Relaxed structures: Al3In on amorphous ZrO2

The learned potential PET-MAD made the oxide and the electrode by melting and quenching. DFT then relaxed the atoms toward forces of 0.1 eV/Å.

A periodic stack of oxide and electrode (Al48In16O84Zr42), relaxed in r2SCAN:
190
Lattice="10.5 0 0 0 10.5 0 0 0 26.6528" pbc="T T T"
O 8.949 0.9 0.048
Zr 3.743 2.614 0.024
O 7.027 5.252 0.053
Zr 4.404 9.306 0.073
Zr 1.42 5.983 0.307
Zr 10.38 2.396 0.928
Zr 9.659 9.328 0.928
O 3.844 0.565 0.979
Zr 7.078 1.23 1.009
O 8.203 7.726 0.95
O 0.657 7.79 1.11
O 0.757 4.287 1.192
O 5.53 2.865 1.269
O 0.558 0.412 1.423
O 8.292 2.943 1.543
O 5.486 8.468 1.638
O 5.159 5.687 1.78
Zr 7.093 4.578 1.941
O 7.915 10.05 1.879
O 2.907 2.702 2.087
O 2.958 8.826 2.111
O 2.428 6.079 2.222
Zr 2.358 0.263 2.427
Zr 7.298 8.247 2.686
Zr 4.171 7.235 2.752
O 6.246 1.096 3.017
O 0.223 2.627 3.024
O 7.885 6.173 3.005
Zr 1.659 4.194 3.145
Zr 1.139 7.679 3.125
O 9.563 8.368 3.125
Zr 4.669 2.566 3.273
O 0.287 5.776 3.536
O 6.241 3.936 3.702
O 1.156 9.707 3.801
O 3.503 0.914 4.002
O 5.684 7.593 4.04
O 8.906 0.859 4.142
O 3.475 4.064 4.257
O 2.834 7.429 4.435
Zr 9.171 6.288 4.597
Zr 6.999 0.748 4.837
O 7.79 9.055 4.794
Zr 9.917 2.561 4.904
O 8.831 4.337 4.886
Zr 9.928 9.69 4.894
O 1.109 3.719 5.154
O 5.402 2.113 5.287
O 0.223 7.686 5.321
Zr 6.761 4.166 5.643
O 0.248 0.936 5.821
O 7.308 6.228 5.772
O 5.668 9.975 5.809
Zr 4.029 0.641 6.025
Zr 6.183 7.947 5.98
O 7.899 2.295 6.077
Zr 2.882 4.015 6.245
Zr 2.212 7.786 6.345
O 2.459 9.881 6.509
O 4.935 4.593 6.574
O 2.639 2.012 6.665
O 4.327 7.629 6.778
O 2.021 5.759 6.913
Al 1.37 0.751 7.165
Al 7.749 2.616 7.941
In 9.982 9.25 8.233
Al 5.481 4.208 8.289
In 8.563 5.506 8.515
Al 1.187 5.661 8.565
Al 4.391 7.52 8.622
Al 5.382 1.488 8.679
In 0.001 2.982 8.724
In 7.169 8.348 8.958
In 3.206 3.291 9.524
Al 1.898 8.148 9.475
In 1.672 0.608 9.913
Al 4.29 9.887 9.863
In 7.923 0.67 9.997
Al 5.514 5.876 10.305
Al 9.783 7.444 10.34
Al 2.764 5.767 10.808
In 7.426 3.788 10.882
Al 10.312 4.834 10.956
Al 5.282 1.665 11.331
Al 10.147 2.016 11.38
In 7.322 8.401 11.874
Al 4.492 7.725 11.95
In 10.105 9.774 11.962
Al 1.71 7.847 12.208
In 2.744 2.675 12.322
Al 3.51 10.232 12.575
Al 9.486 6.697 12.989
Al 9.312 3.762 13.213
Al 1.37 5.279 13.178
In 5.74 3.634 13.528
In 6.654 0.356 13.604
Al 10.015 1.177 14.185
In 6.422 6.565 14.162
Al 1.357 9.392 14.458
Al 8.947 8.89 14.588
In 3.399 7.001 14.694
Al 2.312 1.358 14.82
Al 3.234 4.088 14.764
Al 4.21 9.767 15.112
Al 7.866 2.857 15.225
Al 0.564 3.584 15.202
Al 0.537 6.983 15.388
Al 8.829 5.45 15.536
Al 8.063 0.449 16.229
Al 6.482 8.781 16.219
Al 5.277 3.25 16.507
Al 10.208 9.643 17.057
Al 3.836 1.016 17.183
Al 2.46 9.205 17.24
Al 6.857 6.329 17.321
Al 2.579 6.542 17.503
Al 9.966 3.046 17.557
In 2.36 3.593 17.606
Al 7.305 2.965 18.055
Al 1.225 0.97 18.325
Al 4.692 5.225 18.323
Al 4.826 8.067 18.308
Al 6.233 0.272 18.425
Al 9.171 5.532 18.367
Al 0.377 7.58 18.517
Al 8.063 8.555 18.63
Al 8.909 0.814 18.863
O 6.982 3.263 19.797
Zr 3.768 0.047 19.938
O 1.58 0.481 20.036
O 4.918 5.022 20.11
O 8.811 5.258 20.242
O 5.789 0.696 20.269
O 0.704 7.78 20.348
Zr 6.831 6.107 20.393
O 7.651 8.118 20.386
O 3.563 2.137 20.481
O 8.618 1.307 20.654
Zr 0.35 5.764 20.897
Zr 3.693 6.899 20.898
Zr 5.327 2.986 21.033
O 0.243 3.576 21.073
O 2.291 5.413 21.149
O 3.093 8.941 21.112
Zr 8.652 3.288 21.153
Zr 7.492 10.047 21.224
Zr 1.059 9.537 21.359
O 5.576 7.047 21.679
O 9.538 9.574 21.746
Zr 2.071 2.878 21.779
O 6.878 4.455 21.935
O 3.901 3.743 22.473
O 1.926 1.043 22.619
O 5.962 9.684 22.579
O 10.213 6.012 22.69
O 6.016 2.135 22.783
O 3.509 6.938 23.146
O 8.897 3.115 23.186
O 1.046 8.807 23.323
Zr 5.74 7.782 23.615
O 7.959 0.182 23.652
O 1.579 3.705 23.657
O 7.821 7.878 23.831
Zr 9.431 9.222 23.774
Zr 6.635 3.992 23.968
Zr 3.308 4.88 24.046
O 5.44 5.711 24.098
Zr 5.783 0.599 24.182
Zr 10.224 4.803 24.326
O 8.168 5.218 24.423
O 10.434 0.445 24.466
Zr 2.485 8.004 24.532
O 4.442 9.147 24.526
Zr 1.935 0.855 24.709
Zr 8.899 1.74 24.73
O 1.631 6.125 24.8
O 3.964 1.385 24.916
O 6.975 2.214 25.222
O 4.878 3.809 25.261
O 9.966 3.18 25.667
O 6.043 7.511 25.742
O 9.539 8.613 25.691
O 2.314 9.677 25.725
Zr 8.14 6.895 25.761
O 10.003 5.925 26.02
O 6.076 0.013 26.23
O 1.77 2.083 26.285
O 3.073 4.699 26.381
Zr 5.039 5.781 26.366
O 3.447 7.312 26.386

A periodic stack of oxide and electrode (Al48In16O84Zr42), relaxed in r2SCAN:
190
Lattice="10.5 0 0 0 10.5 0 0 0 26.8836" pbc="T T T"
O 7.975 10.18 0.048
Zr 6.853 1.332 0.235
Zr 1.876 3.313 0.519
Zr 9.37 3.551 0.63
O 2.844 1.331 0.68
O 0.212 7.531 1.038
O 0.542 4.871 1.153
O 3.121 6.796 1.159
Zr 9.175 9.104 1.34
O 8.429 5.253 1.449
Zr 2.051 8.688 1.641
O 0.207 2.368 1.698
O 7.801 2.749 1.705
O 0.495 10.035 1.71
O 5.739 1.228 1.98
O 5.799 5.155 1.96
O 3.183 3.432 2.238
O 3.658 9.669 2.368
O 8.694 0.13 2.613
Zr 3.792 1.415 2.594
Zr 3.859 5.436 2.587
O 8.687 7.707 2.724
Zr 10.375 6.209 2.774
Zr 7.331 4.338 3.097
Zr 0.013 1.125 3.19
O 1.355 7.873 3.304
O 6.471 9.309 3.522
O 2.027 0.883 3.589
O 1.703 5.479 3.742
O 4.322 7.053 3.798
Zr 7.161 0.801 3.882
O 9.243 4.782 3.856
O 6.383 2.851 4.142
Zr 4.54 9.049 4.146
O 4.575 0.69 4.406
O 8.923 1.8 4.423
O 4.124 4.591 4.5
Zr 7.72 7.969 4.513
O 7.053 5.879 4.694
O 9.973 7.115 4.764
O 0.737 2.695 4.889
O 8.435 9.656 5.189
Zr 2.063 4.153 5.281
Zr 1.561 7.325 5.277
O 2.83 9.116 5.324
Zr 5.112 6.037 5.633
O 0.348 0.152 5.748
Zr 2.346 0.624 5.66
O 3.25 2.504 5.666
O 5.733 8.117 5.778
O 6.689 1.007 5.925
Zr 5.247 2.491 5.863
Zr 9.204 5.526 5.941
O 0.657 5.348 6.194
Zr 9.762 1.994 6.261
O 3.067 6.284 6.279
O 8.409 7.407 6.641
O 5.529 4.297 6.744
O 8.728 3.643 6.802
Zr 9.569 9.274 6.822
O 0.809 8.187 6.988
O 8.811 0.593 7.472
Al 6.974 0.412 7.599
Al 5.636 8.53 7.632
Al 3.535 6.623 8.098
Al 4.031 0.596 8.28
Al 7.882 6.84 8.347
In 1.587 2.437 8.386
Al 5.779 5.051 8.416
Al 8.375 4.133 8.582
Al 1.286 8.062 8.762
In 0.042 5.617 9.445
In 6.229 2.317 9.455
Al 2.75 4.669 9.619
Al 3.679 8.843 9.738
Al 1.555 0.045 9.889
In 9.367 8.71 9.969
In 9.633 2.084 10.121
Al 5.83 7.3 10.149
Al 3.55 2.144 10.446
In 6.734 9.982 10.525
Al 5.149 4.769 11.03
Al 8.027 6.003 11.007
In 2.054 5.613 12.238
Al 2.252 8.579 12.194
Al 10.436 10.326 12.201
Al 0.963 2.847 12.444
In 5.676 1.537 12.529
Al 2.623 0.796 12.626
Al 9.739 4.844 12.599
Al 10.045 7.6 12.615
Al 7.131 4.075 12.687
Al 8.704 1.87 12.86
In 5.424 7.366 12.935
In 7.738 9.531 13.677
In 4.548 4.447 14.009
Al 4.372 9.829 14.016
In 7.696 6.479 14.529
Al 0.334 0.946 14.677
In 2.908 7.149 14.731
Al 2.419 2.682 14.793
Al 0.51 8.794 14.947
Al 10.015 3.514 15.023
Al 0.077 6.183 15.087
Al 7.102 3.725 15.395
Al 8.12 1.259 15.494
Al 5.142 1.608 15.509
Al 2.642 0.087 16.032
Al 2.048 4.798 16.425
Al 6.212 9.625 16.372
Al 9.902 10.189 17.089
Al 0.576 2.393 17.324
In 4.016 7.889 17.313
Al 3.442 2.658 17.433
Al 10.448 7.566 17.533
In 7.068 5.606 17.553
Al 4.234 5.207 17.97
Al 7.808 8.24 17.961
Al 4.425 0.334 18.18
In 7.479 0.961 18.186
Al 0.29 5.056 18.355
Al 1.741 9.451 18.372
Al 5.9 3.155 18.586
Al 8.685 3.497 18.783
Al 10.117 0.964 19.403
Al 2.144 1.659 19.483
O 3.749 5.152 19.729
O 7.66 8.608 19.78
O 4.611 10.246 19.845
Zr 2.473 6.838 19.989
O 0.971 5.285 20.1
Zr 9.782 8.552 20.242
O 5.685 3.31 20.402
O 8.586 3.674 20.662
Zr 6.045 9.281 20.806
O 9.584 0.101 20.919
O 9.132 6.665 21.049
O 4.026 7.92 21.028
Zr 2.853 9.76 21.043
O 2.61 2.214 21.249
O 1.209 8.13 21.262
Zr 3.943 3.985 21.401
Zr 10.031 4.925 21.447
O 6.9 0.363 21.768
Zr 6.962 3.646 21.997
O 2.931 5.777 22.013
O 6.46 7.763 22.217
O 5.515 5.133 22.392
O 4.53 9.989 22.399
O 9.275 8.785 22.707
O 1.606 10.331 22.662
Zr 8.735 0.333 22.782
O 5.289 2.641 22.916
Zr 4.59 7.082 22.923
O 0.488 3.809 23.019
O 8.394 4.864 23.007
Zr 8.195 7.011 22.954
Zr 1.742 1.87 23.146
O 7.891 2.276 23.261
O 0.142 6.382 23.276
Zr 0.861 8.487 23.36
Zr 5.615 0.709 23.464
O 2.988 3.619 23.451
O 10.255 1.416 23.706
Zr 1.944 5.406 23.789
O 2.604 7.6 23.799
O 7.243 10.136 24.24
O 3.22 1.107 24.383
Zr 9.336 3.265 24.444
O 4.071 5.738 24.544
O 4.926 8.324 24.634
O 7.382 6.961 24.735
Zr 4.723 3.661 24.831
O 10.482 8.368 25.164
O 5.477 1.757 25.53
O 6.315 4.42 25.72
O 1.699 6.078 25.718
O 9.115 4.989 25.817
Zr 6.775 8.744 25.769
O 0.47 3.107 25.902
Zr 3.651 7.205 25.991
Zr 3.701 0.268 26.134
O 8.383 2.396 26.062
Zr 10.313 6.676 26.151
O 3.403 3.772 26.273
O 2.724 9.012 26.478
O 5.48 10.076 26.677
Zr 7.065 5.853 26.827
O 5.587 7.197 26.819
O 8.294 7.638 26.881

A periodic stack of oxide and electrode (Al48In16O84Zr42), relaxed in r2SCAN:
190
Lattice="10.5 0 0 0 10.5 0 0 0 26.7075" pbc="T T T"
O 2.74 2.39 0.105
Zr 3.661 4.349 0.124
Zr 7.306 9.695 0.082
O 5.454 5.544 0.158
Zr 7.358 2.352 0.338
O 9.207 3.544 0.317
O 1.458 8.423 0.424
O 0.633 1.059 0.795
O 9.353 8.979 0.905
O 8.443 0.779 1.013
O 2.708 5.912 1.042
O 5.878 0.548 1.158
O 3.161 0.056 1.311
O 7.731 6.192 1.305
O 10.486 6.104 1.641
Zr 5.714 6.969 1.591
O 1.062 3.594 1.731
O 4.331 8.379 1.81
O 6.934 8.66 1.989
O 7.129 3.334 2.108
Zr 2.284 1.879 2.151
O 3.749 3.769 2.265
Zr 9.508 4.087 2.311
Zr 2.234 8.842 2.299
Zr 9.858 0.204 2.398
Zr 9.005 7.454 2.398
Zr 2.075 5.14 2.915
Zr 5.217 10.015 2.935
O 1.435 0.217 3.093
O 9.747 2.254 3.23
Zr 5.488 2.846 3.22
O 0.099 8.697 3.171
O 4.055 1.328 3.29
O 8.581 5.472 3.456
O 5.674 6.353 3.468
O 2.227 7.113 3.464
O 6.463 1.127 3.869
O 3.538 9.434 3.98
O 0.333 4.611 4.077
O 8.885 10.338 4.174
O 2.065 2.496 4.27
O 8.527 7.642 4.55
O 6.149 9.194 4.694
O 2.987 5.131 4.817
Zr 2.517 0.431 4.957
O 5.466 3.609 4.995
Zr 0.153 2.645 5.136
Zr 6.362 7.183 5.073
Zr 9.365 5.708 5.257
Zr 10.217 9.034 5.306
Zr 7.368 0.14 5.393
O 0.462 0.679 5.529
Zr 2.591 7.066 5.54
O 0.39 6.995 5.701
O 8.982 3.717 5.851
O 1.835 9.106 5.87
Zr 3.396 3.593 6.147
O 7.364 5.751 6.124
O 4.601 7.431 6.13
O 3.543 1.461 6.398
Zr 6.946 3.732 6.542
O 1.326 3.408 6.642
O 8.658 9.438 6.617
O 7.254 1.653 6.787
O 5.057 3.792 7.441
Al 4.389 8.246 7.824
Al 1.718 9.144 7.855
Al 3.313 0.872 8.16
Al 9.324 9.278 8.319
Al 1.61 3.384 8.432
In 2.763 6.01 8.38
Al 7.565 1.367 8.614
Al 4.313 3.445 9.043
In 0.007 1.223 9.069
Al 6.435 9.263 9.202
Al 7.623 4.146 9.403
In 8.645 6.833 9.565
In 5.497 6.178 9.72
Al 5.245 1.09 10.109
Al 10.285 4.314 10.095
In 1.163 6.867 10.571
In 3.674 8.88 10.736
Al 0.741 9.566 10.795
Al 8.449 10.106 10.834
Al 2.548 4.418 11.027
In 2.39 1.423 11.149
Al 8.591 2.327 11.073
Al 5.785 3.563 11.369
Al 6.351 8.105 11.747
Al 4.471 5.84 12.518
In 9.365 7.82 12.518
Al 0.381 3.01 12.557
Al 5.041 1.335 12.852
Al 10.108 0.354 13.031
In 7.439 5.532 13.157
Al 1.572 8.92 13.476
Al 4.415 8.956 13.593
In 7.256 10.023 13.648
In 8.034 2.596 13.842
Al 2.66 3.855 13.886
In 10.463 5.474 13.984
Al 5.335 3.745 14.329
In 2.703 0.823 14.426
Al 2.699 6.686 14.369
Al 5.511 6.836 14.904
Al 9.796 9.079 15.085
In 0.138 2.377 15.445
Al 5.664 1.186 15.563
Al 8.16 6.924 15.716
Al 1.902 4.861 16.391
Al 1.688 8.937 16.401
Al 7.453 9.673 16.457
Al 3.313 2.475 16.716
Al 7.936 2.149 16.855
Al 6.717 4.636 16.897
Al 9.439 4.876 17.006
Al 3.583 7.12 17.012
Al 4.606 9.799 17.234
Al 10.002 0.235 17.334
Al 0.736 6.814 17.83
Al 4.254 4.729 17.939
Al 2.141 0.377 18.143
In 6.501 7.317 18.111
Al 5.494 1.948 18.357
In 0.898 3.025 18.394
Al 9.15 8.545 18.616
Al 6.94 10.182 19.098
Al 8.052 4.203 19.324
Al 8.791 1.625 19.36
O 1.222 6.462 19.564
O 3.926 4.821 19.723
O 2.097 0.03 19.936
O 4.784 1.976 20.061
O 3.984 8.305 20.317
Zr 4.195 10.301 20.297
Zr 3.097 6.634 20.436
O 9.77 8.397 20.435
O 6.75 4.209 20.599
O 9.136 5.076 20.692
O 6.21 9.821 20.844
Zr 0.194 10.456 20.85
Zr 10.22 3.174 21.234
Zr 4.772 3.681 21.168
Zr 0.066 6.558 21.251
Zr 7.772 8.642 21.408
O 6.526 6.794 21.639
O 0.769 1.675 21.993
O 1.755 7.361 21.957
O 0.904 4.771 22.143
O 3.852 5.689 22.199
O 3.906 0.146 22.296
Zr 7.735 4.978 22.272
O 8.944 10.206 22.335
O 3.422 2.99 22.541
O 9.013 6.993 22.576
O 1.31 9.87 22.558
O 8.745 3.136 22.719
O 5.899 4.278 22.914
O 6.476 1.416 23.084
Zr 5.371 6.687 23.208
Zr 2.308 1.142 23.276
O 6.904 8.743 23.378
O 4.202 8.293 23.578
Zr 8.475 1.12 23.742
Zr 2.326 4.564 23.702
Zr 2.103 8.428 23.741
Zr 5.393 10.148 23.665
O 7.17 6.079 24.137
O 1.576 2.755 24.337
Zr 5.564 2.881 24.407
O 4.221 1.291 24.526
Zr 8.659 7.806 24.481
O 2.189 6.524 24.572
O 4.097 4.369 24.81
O 0.272 8.199 24.821
O 2.087 10.27 24.98
O 10.016 1.412 25.084
O 8.764 9.75 25.153
O 7.085 1.05 25.421
O 7.228 3.661 25.352
O 9.465 6.173 25.612
O 5.326 9.683 25.683
O 1.545 4.603 25.891
O 7.263 7.742 26.03
Zr 7.58 5.523 26.144
Zr 0.205 9.957 26.084
Zr 0.642 2.75 26.232
Zr 0.929 6.564 26.371
Zr 4.265 0.742 26.531
O 5.23 2.686 26.596

A periodic stack of oxide and electrode (Al48In16O84Zr42), relaxed in r2SCAN:
190
Lattice="10.5 0 0 0 10.5 0 0 0 26.3747" pbc="T T T"
O 5.913 4.205 0.09
Zr 7.728 5.594 0.124
Zr 7.227 8.978 0.117
Zr 6.688 2.062 0.239
O 8.524 3.402 0.198
O 8.081 0.335 0.302
Zr 4.191 5.632 0.451
Zr 3.922 10.355 0.496
O 2.35 6.381 0.745
O 10.293 1.654 1.082
O 0.396 4.141 1.303
O 8.243 7.593 1.27
O 2.553 1.154 1.392
O 10.483 9.447 1.452
O 5.069 1.448 1.556
O 3.299 4.177 1.624
O 5.775 9.351 1.718
O 3.154 9.086 1.833
O 5.19 6.469 2.017
O 0.199 6.87 1.952
O 7.893 4.952 2.078
O 7.431 2.1 2.24
Zr 9.161 3.225 2.253
Zr 1.577 5.417 2.429
Zr 0.877 0.548 2.527
Zr 3.659 2.486 2.759
Zr 9.422 8.163 2.976
Zr 6.537 0.369 3.063
Zr 4.33 8.174 3.116
O 8.308 9.909 3.25
Zr 6.454 5.465 3.389
O 2.876 6.664 3.546
O 9.999 1.811 3.636
O 5.111 3.914 3.691
O 2.091 1.698 3.839
O 10.176 4.425 3.753
O 7.866 6.963 4.041
O 4.876 1.315 4.15
O 0.283 9.671 4.103
O 2.298 4.229 4.207
O 5.715 9.304 4.349
O 10.432 7.125 4.674
O 3.159 9.079 4.663
O 7.5 4.303 4.776
O 5.288 6.653 4.754
O 7.394 1.294 4.901
Zr 0.74 3.003 4.937
Zr 9.175 0.281 5.167
Zr 3.578 5.519 5.191
Zr 6.066 2.818 5.316
Zr 9.165 5.602 5.252
Zr 1.409 8.405 5.493
Zr 6.8 7.961 5.779
O 8.309 9.141 5.844
Zr 4.347 10.387 5.766
O 0.225 1.385 6.055
O 4.572 4.109 6.239
O 10.179 4.214 6.372
O 2.48 6.691 6.383
O 4.879 1.595 6.708
O 7.907 6.406 6.671
O 5.401 9.027 6.902
Al 1.491 0.609 7.151
Al 4.226 3.003 7.617
Al 0.183 8.925 8.034
Al 9.93 4.03 8.204
Al 2.636 7.019 8.181
In 7.038 3.358 8.354
Al 7.78 6.053 8.452
In 8.759 0.951 8.574
Al 1.867 2.958 8.577
Al 5.183 8.466 8.624
Al 5.061 5.818 9.139
Al 2.675 9.462 9.202
In 10.477 6.601 9.534
In 8.014 8.617 9.56
Al 2.429 5.19 10.109
In 5.569 0.384 10.162
Al 4.55 3.17 10.206
Al 0.244 10.139 10.409
Al 2.561 1.266 10.562
Al 0.04 2.434 10.566
Al 3.956 7.61 10.935
In 7.554 3.067 11.256
In 7.691 6.152 11.5
Al 8.229 0.127 11.662
Al 10.397 4.866 11.77
Al 4.842 5.173 12.006
Al 2.258 9.3 12.114
Al 2.369 3.436 12.275
In 10.016 8.384 12.504
In 6.042 8.647 12.668
In 2.386 6.5 12.996
In 3.914 0.912 13.101
In 9.612 2.167 13.594
Al 9.065 6.198 14
In 6.488 2.202 14.159
Al 6.518 5.212 14.205
Al 0.668 4.46 14.372
Al 8.2 10.177 14.368
Al 4.098 3.932 14.492
Al 1.969 2.1 14.756
In 2.489 9.353 15.071
Al 4.49 6.726 15.216
Al 7.138 7.668 15.333
In 5.396 9.959 15.371
Al 0.139 0.338 15.599
Al 8.535 4.013 15.64
Al 9.896 8.238 15.554
Al 1.625 6.638 15.706
Al 5.886 4.465 17.018
Al 3.166 3.111 17.064
Al 5.7 1.665 17.244
Al 0.29 4.552 17.193
Al 8.646 0.511 17.289
Al 3.191 5.678 17.698
Al 5.575 7.079 17.836
In 8.236 8.348 17.938
Al 0.638 2.169 18.193
Al 8.283 5.539 18.218
Al 0.432 7.013 18.215
Al 0.606 9.866 18.234
Al 3.159 0.746 18.253
Al 8.141 2.829 18.26
Al 3.04 8.406 18.278
Al 5.578 9.736 18.354
O 5.565 6.95 19.65
O 7.375 2.259 20.011
O 1.026 2.895 20.027
O 0.413 6.697 20.048
O 3.072 1.154 20.128
O 7.961 5.898 20.13
O 0.571 9.59 20.09
Zr 7.842 0.242 20.193
O 3.111 8.243 20.211
O 5.954 9.657 20.28
O 4.887 4.289 20.547
Zr 6.965 4.128 20.573
Zr 0.229 4.688 20.623
Zr 3.993 6.304 20.746
Zr 0.895 0.961 20.937
Zr 7.123 7.547 20.898
Zr 3.353 3.024 21.139
Zr 4.045 10.082 21.135
O 2.381 4.912 21.161
Zr 1.153 8.111 21.32
O 8.453 9.066 21.254
O 9.474 1.149 21.406
O 8.989 4.09 21.674
O 2.193 9.941 22.138
O 5.565 6.685 22.156
O 4.4 1.342 22.334
O 1.783 2.22 22.387
O 7.173 0.498 22.465
O 6.658 3.426 22.474
O 2.841 7.217 22.517
O 0.432 5.622 22.589
O 8.162 7.116 22.796
Zr 8.408 2.187 22.926
O 4.7 9.242 22.93
O 0.214 8.626 23.005
O 3.727 3.83 23.069
Zr 8.756 9.235 23.299
Zr 2.289 5.445 23.518
Zr 9.069 5.454 23.49
Zr 5.606 0.475 23.846
O 9.276 0.539 24.102
O 9.539 3.449 24.09
Zr 5.438 7.508 24.098
Zr 2.443 8.881 24.068
Zr 2.681 2.139 24.212
Zr 5.6 3.919 24.177
O 6.866 9.063 24.327
O 7.266 5.15 24.461
O 6.99 2.128 24.558
O 4.342 5.665 24.69
O 1.596 6.959 24.74
O 3.299 0.225 24.788
O 1.828 4.002 24.942
O 4.581 2.379 25.053
O 0.949 1.582 25.195
O 4.018 8.299 25.3
O 9.23 8.691 25.429
O 9.616 5.88 25.541
O 1.26 9.323 25.661
Zr 0.082 3.299 25.849
O 5.738 0.154 25.883
Zr 10.084 0.109 25.977
O 6.334 7.063 25.951
Zr 0.436 7.506 26.34

A periodic stack of oxide and electrode (Al48In16O84Zr42), relaxed in r2SCAN:
190
Lattice="10.5 0 0 0 10.5 0 0 0 26.142" pbc="T T T"
Zr 4.44 0.852 0.012
Zr 4.576 5.461 0.023
Zr 1.796 2.844 0.224
Zr 1.655 8.122 0.16
Zr 9.15 0.418 0.266
Zr 6.984 3.094 0.639
Zr 9.402 5.833 0.607
O 2.943 4.351 0.882
O 0.276 9.582 0.862
O 0.24 1.648 0.997
O 0.395 4.237 1.116
O 3.183 6.866 1.139
O 2.861 9.401 1.114
O 0.556 6.801 1.212
O 5.472 9.81 1.195
O 5.79 7.235 1.295
O 2.919 1.49 1.354
O 8.312 4.443 1.708
O 5.611 4.511 1.708
O 8.166 1.719 1.803
O 5.533 1.921 1.753
O 8.191 9.675 1.76
O 8.569 6.978 2.053
Zr 1.501 0.209 2.173
Zr 1.923 5.464 2.306
Zr 4.165 8.374 2.422
Zr 9.828 2.989 2.548
Zr 6.674 0.318 2.64
Zr 6.847 6.076 2.709
O 0.958 1.926 3.295
Zr 9.045 8.514 3.359
Zr 5.02 3.288 3.488
O 3.475 4.749 3.479
O 0.345 4.689 3.573
O 2.52 7.152 3.647
O 2.774 9.818 3.621
O 5.177 7.027 3.724
O 5.257 9.643 3.776
O 0.158 9.855 3.757
O 6.655 4.541 4.105
O 6.26 1.72 4.184
O 7.614 7.326 4.272
O 7.775 9.927 4.326
O 9.061 2.219 4.354
O 10.398 7.269 4.373
O 3.559 2.089 4.481
Zr 1.467 8.538 4.877
Zr 3.868 6.138 5.099
Zr 0.295 1.427 5.154
Zr 3.907 0.247 5.279
Zr 6.21 8.411 5.28
Zr 0.215 5.43 5.481
Zr 7.589 1.084 5.672
O 4.703 4.218 5.652
O 3.72 8.336 5.768
O 1.739 0.023 5.915
O 0.969 3.085 5.953
O 2.257 5.261 5.952
Zr 6.814 4.683 6.198
O 5.733 6.536 6.227
O 5.846 10.38 6.188
Zr 2.973 3.275 6.262
O 8.859 5.037 6.306
O 9.469 0.808 6.554
O 6.961 2.743 6.715
O 3.806 1.531 6.952
Al 0.623 7.494 7.488
Al 8.481 8.363 7.503
Al 3.747 8.521 7.66
Al 1.443 9.935 7.666
Al 6.1 7.139 8.025
Al 6.279 9.941 7.961
Al 8.892 5.777 8.077
Al 9.087 0.389 8.286
Al 7.092 2.257 8.509
Al 3.64 0.748 8.575
In 3.527 6.023 9.015
In 9.726 3.196 9.331
In 2.329 3.357 9.344
Al 6.477 4.836 9.405
Al 0.624 5.984 9.621
Al 10.284 8.786 9.764
Al 0.984 0.813 9.892
Al 4.989 2.58 10.087
Al 7.6 8.732 10.122
Al 5.272 10.007 10.489
In 2.628 8.886 10.565
Al 8.484 6.058 10.927
Al 5.563 7.112 10.901
Al 8.749 0.607 10.974
Al 0.303 4.71 11.879
In 8.123 3.2 12.042
Al 1.743 2.347 12.09
In 2.875 6.073 12.073
In 5.296 4.283 12.425
In 4.399 1.297 12.485
In 9.349 8.284 12.57
In 7.022 10.188 13.117
In 4.375 8.753 13.227
In 10.116 0.652 13.402
Al 6.451 6.728 13.434
Al 8.962 5.664 13.71
In 1.512 8.703 13.683
Al 0.139 3.324 14.126
Al 2.922 3.804 14.272
Al 1.134 5.95 14.325
Al 2.397 0.887 14.527
Al 5.668 2.24 14.7
Al 7.953 3.539 15.026
Al 5.459 4.91 15.427
In 8.119 8.078 15.51
Al 7.747 0.637 15.681
Al 5.204 7.653 15.754
Al 4.903 0.015 15.987
Al 0.015 0.202 16.207
Al 10.124 4.803 16.488
Al 1.33 2.645 16.566
In 0.984 7.937 16.642
Al 2.616 5.207 16.654
Al 4.016 2.653 17.05
Al 9.085 2.321 17.397
Al 2.511 10.478 17.396
Al 7.436 4.708 17.462
Al 6.449 1.796 17.864
Al 3.482 7.45 17.943
Al 9.217 6.869 17.968
In 8.526 9.73 18.237
Al 4.858 4.903 18.301
Al 6.463 7.235 18.34
Al 5.186 9.553 18.379
O 2.14 0.309 19.175
Zr 1.879 2.4 19.471
O 6.579 1.417 19.639
O 9.857 6.547 19.622
O 2.7 7.384 19.674
O 1.853 4.49 19.951
O 10.472 2.608 20.052
O 8.437 4.164 20.228
O 4.73 4.946 20.168
O 6.479 7.051 20.203
O 4.779 9.862 20.245
Zr 8.363 2.161 20.38
Zr 2.675 9.289 20.395
Zr 10.401 4.781 20.563
Zr 6.771 5.113 20.922
O 3.217 2.094 20.993
Zr 3.102 5.817 20.96
O 0.722 9.293 21.095
Zr 5.178 1.362 21.203
Zr 9.669 7.93 21.152
O 8.037 9.089 21.26
O 6.438 3.043 21.525
Zr 6.051 8.555 21.512
O 0.911 6.43 21.78
O 8.517 6.286 21.973
O 4.143 7.544 22.002
O 8.746 1.32 22.244
O 6.217 10.497 22.343
O 10.402 4.093 22.426
O 2.902 9.827 22.384
O 2.7 4.654 22.595
O 1.048 1.588 22.75
O 6.081 5.424 22.794
O 4.644 2.084 23.044
O 9.755 8.741 23.141
Zr 0.878 10.117 23.063
Zr 2.721 2.665 23.155
Zr 8.116 10.018 23.262
O 8.035 3.853 23.506
O 6.847 8.158 23.467
Zr 1.017 5.483 23.594
Zr 9.637 2.606 23.723
Zr 5.944 3.511 23.722
Zr 3.594 8.355 23.835
Zr 7.794 6.059 23.875
O 9.875 0.481 24.411
O 1.113 3.53 24.544
O 2.196 6.844 24.619
O 1.851 9.296 24.622
O 4.207 4.208 24.658
O 9.799 5.695 24.708
O 4.694 9.709 24.882
O 2.911 1.684 25.002
O 4.893 7.135 24.981
O 7.592 10.058 25.265
O 5.902 2.06 25.36
O 6.626 4.739 25.445
O 8.677 2.417 25.589
O 7.933 7.096 25.659
Zr 6.331 8.447 25.768
